Relaxed structures: C2/c LiTa3O8(010) on I4/mmm Sr4As2O(001)

1 cell of LiTa3O8(010) on 2 of Sr4As2O(001), with [001] along [010]; the film is strained by +3.2% and −3.8% in the plane and +0.2% along its normal. The learned potential PET-MAD placed the film on the substrate, for up to three pairs of terminations. DFT then relaxed up to 6 Å on each side of the interface, with the rest of the substrate held and the rest of the film rigid, and the same atoms of each slab alone.

The interface (12 As, 8 Li, 70 O, 24 Sr and 24 Ta atoms), relaxed in r2SCAN+rVV10:
138
Lattice="4.8388 0 0 0 9.6777 0 0 0 60.48" pbc="T T F"
Sr 0.001 0.007 7.339
Sr 0.001 4.846 7.339
As 2.416 2.415 7.872
As 2.416 7.254 7.872
O 0 4.838 9.943
O 0 9.676 9.943
Sr 2.418 0 10.069
Sr 4.836 2.42 10.071
Sr 2.418 4.838 10.069
Sr 4.836 7.259 10.071
As 2.419 2.419 12.328
As 2.419 7.258 12.328
Sr 0 0 12.937
Sr 0 4.839 12.937
Sr 2.419 2.419 15.44
Sr 2.419 7.258 15.44
As 0 0 16.049
As 0 4.839 16.049
Sr 2.419 0 18.264
Sr 0 2.419 18.264
O 2.419 2.419 18.264
Sr 2.419 4.839 18.264
Sr 0 7.258 18.264
O 2.419 7.258 18.264
As 0 0 20.479
As 0 4.839 20.479
Sr 2.419 2.419 21.088
Sr 2.419 7.258 21.088
Sr 0 0 23.591
Sr 0 4.839 23.591
As 2.419 2.419 24.2
As 2.419 7.258 24.2
Sr 0.004 7.261 26.34
O 4.834 0.024 26.374
O 0.014 4.821 26.369
Sr 2.435 4.882 26.398
Sr 2.413 9.64 26.399
Sr 0.005 2.423 26.468
As 2.426 7.263 28.47
As 2.432 2.429 28.827
Sr 0.115 5.042 29.213
Sr 4.744 9.489 29.216
O 4.148 6.025 31.288
O 0.749 8.547 31.293
O 3.947 1.167 31.353
O 0.946 3.725 31.353
Ta 2.445 2.444 31.523
Li 2.442 7.283 31.696
Ta 0.029 4.978 32.545
Ta 0.028 9.596 32.548
O 1.56 1.259 32.689
O 3.336 3.635 32.679
O 1.664 5.855 33.026
O 3.233 8.718 33.029
O 4.037 5.81 34.186
O 0.858 8.765 34.19
O 4.004 1.211 34.284
O 0.893 3.687 34.283
Ta 2.406 4.995 34.657
Ta 2.49 9.582 34.658
Li 0.029 7.288 35.356
Ta 0.029 2.45 35.499
O 1.606 1.306 35.644
O 3.291 3.594 35.641
O 1.691 6.183 35.883
O 3.207 8.394 35.884
O 4.125 1.331 37.069
O 0.772 3.565 37.072
O 4.029 6.139 37.275
O 0.867 8.436 37.273
Ta 2.448 7.289 37.434
Li 2.447 2.451 37.578
Ta 0.002 0.135 38.304
Ta 0.057 4.765 38.306
O 1.624 6.02 38.653
O 3.276 8.557 38.654
O 1.608 1.014 38.785
O 3.29 3.886 38.785
O 4.029 1.014 39.93
O 0.871 3.887 39.932
O 4.042 6.023 40.058
O 0.857 8.557 40.06
Ta 2.422 0.137 40.41
Ta 2.478 4.766 40.412
Li 0.028 2.452 41.131
Ta 0.028 7.291 41.28
O 1.611 6.143 41.439
O 3.284 8.434 41.439
O 1.705 1.332 41.645
O 3.194 3.566 41.643
O 4.125 6.17 42.83
O 0.772 8.404 42.834
O 4.029 1.3 43.037
O 0.867 3.598 43.035
Ta 2.448 2.45 43.196
Li 2.447 7.29 43.34
Ta 0.002 4.973 44.066
Ta 0.057 9.604 44.068
O 1.624 1.181 44.414
O 3.276 3.719 44.416
O 1.608 5.853 44.547
O 3.29 8.725 44.547
O 4.029 5.853 45.692
O 0.871 8.726 45.693
O 4.042 1.184 45.82
O 0.857 3.718 45.822
Ta 2.422 4.976 46.172
Ta 2.478 9.605 46.174
Li 0.028 7.291 46.893
Ta 0.028 2.452 47.041
O 1.611 1.304 47.201
O 3.284 3.595 47.201
O 1.705 6.171 47.407
O 3.194 8.405 47.405
O 4.145 1.35 48.592
O 0.752 3.549 48.592
O 3.941 6.079 48.688
O 0.958 8.501 48.692
Ta 2.447 7.289 48.98
Li 2.449 2.447 49.071
Ta 0.168 0.211 49.782
Ta 4.726 4.691 49.777
O 1.335 6.16 50.184
O 3.564 8.416 50.189
O 1.782 1.046 50.259
O 3.111 3.857 50.253
O 4.203 1.046 51.413
O 0.691 3.857 51.409
O 3.76 5.968 51.363
O 1.135 8.614 51.37
Ta 2.298 4.719 51.943
Ta 2.595 0.187 51.95
Ta 0.024 7.292 52.089
Li 0.018 2.456 52.639
O 1.258 6.191 52.952
O 3.634 8.392 52.958
O 1.762 1.179 53.124
O 3.135 3.729 53.116

The strained slab of C2/c LiTa3O8(010) alone (8 Li, 64 O and 24 Ta atoms), relaxed in r2SCAN+rVV10:
96
Lattice="4.8388 0 0 0 9.6777 0 0 0 35.84" pbc="T T F"
O 4.208 6.02 7.026
O 0.721 8.576 7.032
O 3.686 1.366 7.216
O 1.238 3.55 7.213
Li 2.448 7.306 7.497
Ta 2.461 2.459 8.102
Ta 0.199 5.028 8.199
Ta 4.725 9.568 8.203
O 1.801 5.895 8.74
O 3.124 8.7 8.742
O 1.352 1.12 8.795
O 3.573 3.798 8.792
O 4.223 5.892 9.904
O 0.702 8.704 9.908
O 3.753 1.35 9.96
O 1.174 3.565 9.958
Ta 2.611 5.061 10.371
Ta 2.315 9.534 10.374
Li 0.043 7.297 11.121
Ta 0.044 2.459 11.198
O 1.533 1.243 11.471
O 3.395 3.675 11.468
O 1.741 6.193 11.567
O 3.186 8.4 11.568
O 4.14 1.339 12.752
O 0.786 3.573 12.755
O 4.044 6.147 12.958
O 0.881 8.444 12.956
Ta 2.462 7.297 13.117
Li 2.461 2.459 13.261
Ta 0.016 0.142 13.988
Ta 0.071 4.773 13.989
O 1.638 6.028 14.336
O 3.29 8.565 14.338
O 1.623 1.022 14.469
O 3.304 3.894 14.468
O 4.043 1.022 15.613
O 0.885 3.895 15.615
O 4.056 6.031 15.741
O 0.871 8.565 15.743
Ta 2.436 0.145 16.093
Ta 2.492 4.774 16.095
Li 0.042 2.46 16.814
Ta 0.042 7.299 16.963
O 1.626 6.151 17.122
O 3.298 8.442 17.122
O 1.719 1.34 17.328
O 3.208 3.574 17.327
O 4.14 6.178 18.514
O 0.786 8.412 18.517
O 4.044 1.308 18.72
O 0.881 3.605 18.718
Ta 2.462 2.458 18.879
Li 2.461 7.298 19.023
Ta 0.016 4.981 19.75
Ta 0.071 9.612 19.751
O 1.638 1.189 20.098
O 3.29 3.727 20.099
O 1.623 5.861 20.23
O 3.304 8.733 20.23
O 4.043 5.86 21.375
O 0.885 8.734 21.377
O 4.056 1.192 21.503
O 0.871 3.726 21.505
Ta 2.436 4.984 21.855
Ta 2.492 9.613 21.857
Li 0.042 7.299 22.576
Ta 0.042 2.46 22.725
O 1.626 1.312 22.884
O 3.298 3.603 22.884
O 1.719 6.179 23.09
O 3.208 8.413 23.088
O 4.16 1.358 24.275
O 0.766 3.557 24.275
O 3.955 6.087 24.372
O 0.972 8.509 24.375
Ta 2.461 7.297 24.664
Li 2.463 2.455 24.755
Ta 0.182 0.219 25.466
Ta 4.74 4.699 25.46
O 1.796 1.054 25.942
O 3.126 3.865 25.936
O 1.349 6.168 25.867
O 3.578 8.424 25.872
O 3.774 5.976 27.046
O 4.217 1.054 27.096
O 0.705 3.865 27.093
O 1.149 8.622 27.054
Ta 2.609 0.195 27.634
Ta 2.312 4.727 27.626
Ta 0.039 7.3 27.773
Li 0.032 2.464 28.323
O 1.272 6.199 28.635
O 3.649 8.4 28.642
O 1.776 1.187 28.807
O 3.15 3.737 28.799
